Relaxed crystal structures

Ni(BF4)F (C2/c), relaxed in r2SCAN+U:
{"group": "C2/c", "cell": {"a": 7.348, "b": 7.046, "c": 7.194, "beta": 119.56}, "sites": [["Ni", "4a", 0, 0, 0], ["B", "4e", 0, 0.3945, 0.25], ["F", "4e", 0, 0.9109, 0.25], ["F", "8f", 0.0101, 0.2806, 0.4151], ["F", "8f", 0.177, 0.4895, 0.8315]]}

NiSnF4 (C2/c), relaxed in r2SCAN+U:
{"group": "C2/c", "cell": {"a": 12.24, "b": 4.971, "c": 5.399, "beta": 108.02}, "sites": [["Ni", "4c", 0.25, 0.25, 0], ["Sn", "4e", 0, 0.2383, 0.25], ["F", "8f", 0.1892, 0.0605, 0.6578], ["F", "8f", 0.0937, 0.4184, 0.9635]]}
